Relaxed structures: InOCl on ZrNI

In the stack, the two sheets are strained by up to about 3% to share a cell.

The stack (Cl12I16In12N16O12Zr16), relaxed in r2SCAN+rVV10:
84
Lattice="7.2596 0 0 -3.6298 12.5868 0 0 0 30.062" pbc="T T F"
I 1.815 1.048 6.936
I 5.445 1.048 6.936
I 0 4.196 6.936
I 3.63 4.196 6.936
I -1.815 7.342 6.937
I 1.815 7.342 6.937
I 0 10.489 6.937
I 3.63 10.489 6.937
Zr 0 -0.001 9.17
Zr 3.63 -0.001 9.17
Zr 1.815 3.147 9.165
Zr 5.445 3.147 9.165
Zr 0 6.294 9.169
Zr 3.63 6.294 9.169
Zr -1.815 9.44 9.167
Zr 1.815 9.44 9.167
N 0 2.097 9.595
N 3.63 2.097 9.595
N 1.814 5.244 9.596
N 5.444 5.244 9.596
N 0 8.392 9.598
N 3.63 8.392 9.598
N -1.815 11.536 9.598
N 1.814 11.536 9.598
N 1.815 3.149 11.354
N 5.445 3.149 11.354
N -0.001 6.294 11.358
N 3.629 6.294 11.358
N -1.815 9.441 11.361
N 1.815 9.441 11.361
N -0.001 12.585 11.359
N 3.629 12.585 11.359
Zr 0 2.099 11.783
Zr 3.63 2.099 11.783
Zr 1.815 5.244 11.786
Zr 5.444 5.244 11.786
Zr 0 8.391 11.788
Zr 3.63 8.391 11.788
Zr -1.815 11.537 11.789
Zr 1.814 11.537 11.789
I 1.811 1.056 14.002
I 5.441 1.056 14.002
I 0.005 4.194 14.017
I 3.635 4.194 14.017
I -1.817 7.334 14.012
I 1.812 7.334 14.012
I 0.001 10.49 14.037
I 3.63 10.49 14.037
Cl 2.131 0.156 17.526
Cl 5.761 0.156 17.526
Cl 2.114 4.366 17.51
Cl 5.744 4.366 17.51
Cl -1.501 8.573 17.517
Cl 2.129 8.573 17.517
In 0.312 0.168 19.307
In 3.941 0.168 19.307
In 0.308 4.366 19.3
In 3.938 4.366 19.3
In 0.311 8.562 19.303
In 3.941 8.562 19.303
O 0.309 2.268 19.889
O 3.939 2.268 19.889
O 0.31 6.464 19.889
O 3.94 6.464 19.889
O 0.311 10.658 19.892
O 3.941 10.658 19.892
O 2.125 0.171 20.626
O 5.755 0.171 20.626
O 2.125 4.365 20.621
O 5.755 4.365 20.621
O -1.505 8.561 20.624
O 2.125 8.561 20.624
In 2.124 2.269 21.212
In 5.754 2.269 21.212
In -1.506 6.463 21.211
In 2.124 6.463 21.211
In -1.503 10.659 21.212
In 2.126 10.659 21.212
Cl 0.309 2.27 22.995
Cl 3.939 2.27 22.995
Cl 0.31 6.464 22.996
Cl 3.94 6.464 22.996
Cl 0.313 10.659 22.996
Cl 3.943 10.659 22.996
